Relaxed crystal structures

Er2MnN3 (Immm), relaxed in r2SCAN:
{"group": "Immm", "cell": {"a": 3.266, "b": 3.715, "c": 12.283}, "sites": [["Er", "4i", 0, 0, 0.3479], ["Mn", "2a", 0, 0, 0], ["N", "2d", 0.5, 0, 0.5], ["N", "4i", 0, 0, 0.1629]]}

Zn2MnTe3 (Cmc21), relaxed in r2SCAN:
{"group": "Cmc2_1", "cell": {"a": 13.102, "b": 7.562, "c": 7.165}, "sites": [["Zn", "8b", 0.1683, 0.3358, 0], ["Mn", "4a", 0, 0.1668, 0.5002], ["Te", "8b", 0.1703, 0.3359, 0.3707], ["Te", "4a", 0, 0.1757, 0.8806]]}

MnV2O3 (C2/m), relaxed in r2SCAN:
{"group": "C2/m", "cell": {"a": 9.51, "b": 3.168, "c": 4.305, "beta": 111.49}, "sites": [["Mn", "2a", 0, 0, 0], ["V", "4i", 0.3356, 0, 0.3386], ["O", "2c", 0, 0, 0.5], ["O", "4i", 0.3248, 0, 0.8291]]}

MnV2S3 (Immm), relaxed in r2SCAN:
{"group": "Immm", "cell": {"a": 3.575, "b": 5.083, "c": 10.929}, "sites": [["Mn", "2a", 0, 0, 0], ["V", "4i", 0, 0, 0.333], ["S", "2d", 0.5, 0, 0.5], ["S", "4j", 0.5, 0, 0.1697]]}

MnV2S3 (P63/mcm), relaxed in r2SCAN:
{"group": "P6_3/mcm", "cell": {"a": 6.158, "c": 5.919}, "sites": [["Mn", "2b", 0, 0, 0], ["V", "4d", "1/3", "2/3", 0], ["S", "6g", 0.3361, 0, 0.25]]}

MnV2O3 (Cmcm), relaxed in r2SCAN:
{"group": "Cmcm", "cell": {"a": 9.172, "b": 4.948, "c": 5.299}, "sites": [["Mn", "4a", 0, 0, 0], ["V", "8e", 0.332, 0, 0], ["O", "4c", 0, 0.3567, 0.25], ["O", "8g", 0.1704, 0.8391, 0.25]]}

MnV2Se3 (P63/mcm), relaxed in r2SCAN:
{"group": "P6_3/mcm", "cell": {"a": 6.54, "c": 6.138}, "sites": [["Mn", "2b", 0, 0, 0], ["V", "4d", "1/3", "2/3", 0], ["Se", "6g", 0.3356, 0, 0.25]]}

MnV2Te3 (P63/mcm), relaxed in r2SCAN:
{"group": "P6_3/mcm", "cell": {"a": 7.166, "c": 6.371}, "sites": [["Mn", "2b", 0, 0, 0], ["V", "4d", "1/3", "2/3", 0], ["Te", "6g", 0.3361, 0, 0.25]]}

MnV2Se3 (P63/mmc), relaxed in r2SCAN:
{"group": "P6_3/mmc", "cell": {"a": 3.801, "c": 18.212}, "sites": [["Mn", "2a", 0, 0, 0], ["V", "4e", 0, 0, 0.1676], ["Se", "4f", "1/3", "2/3", 0.0861], ["Se", "2d", "1/3", "2/3", 0.75]]}

MnV2Se3 (P-6m2), relaxed in r2SCAN:
{"group": "P-6m2", "cell": {"a": 3.778, "c": 27.724}, "sites": [["Mn", "1a", 0, 0, 0], ["Mn", "2g", 0, 0, 0.3349], ["V", "2g", 0, 0, 0.1159], ["V", "2g", 0, 0, 0.2242], ["V", "2g", 0, 0, 0.4456], ["Se", "2h", "1/3", "2/3", 0.0612], ["Se", "2i", "2/3", "1/3", 0.17], ["Se", "2h", "1/3", "2/3", 0.2781], ["Se", "2i", "2/3", "1/3", 0.3918], ["Se", "1d", "1/3", "2/3", 0.5]]}

MnV2Se3 (P63/mmc), relaxed in r2SCAN:
{"group": "P6_3/mmc", "cell": {"a": 3.79, "c": 18.42}, "sites": [["Mn", "2a", 0, 0, 0], ["V", "4f", "1/3", "2/3", 0.1698], ["Se", "4f", "1/3", "2/3", 0.9145], ["Se", "2b", 0, 0, 0.25]]}
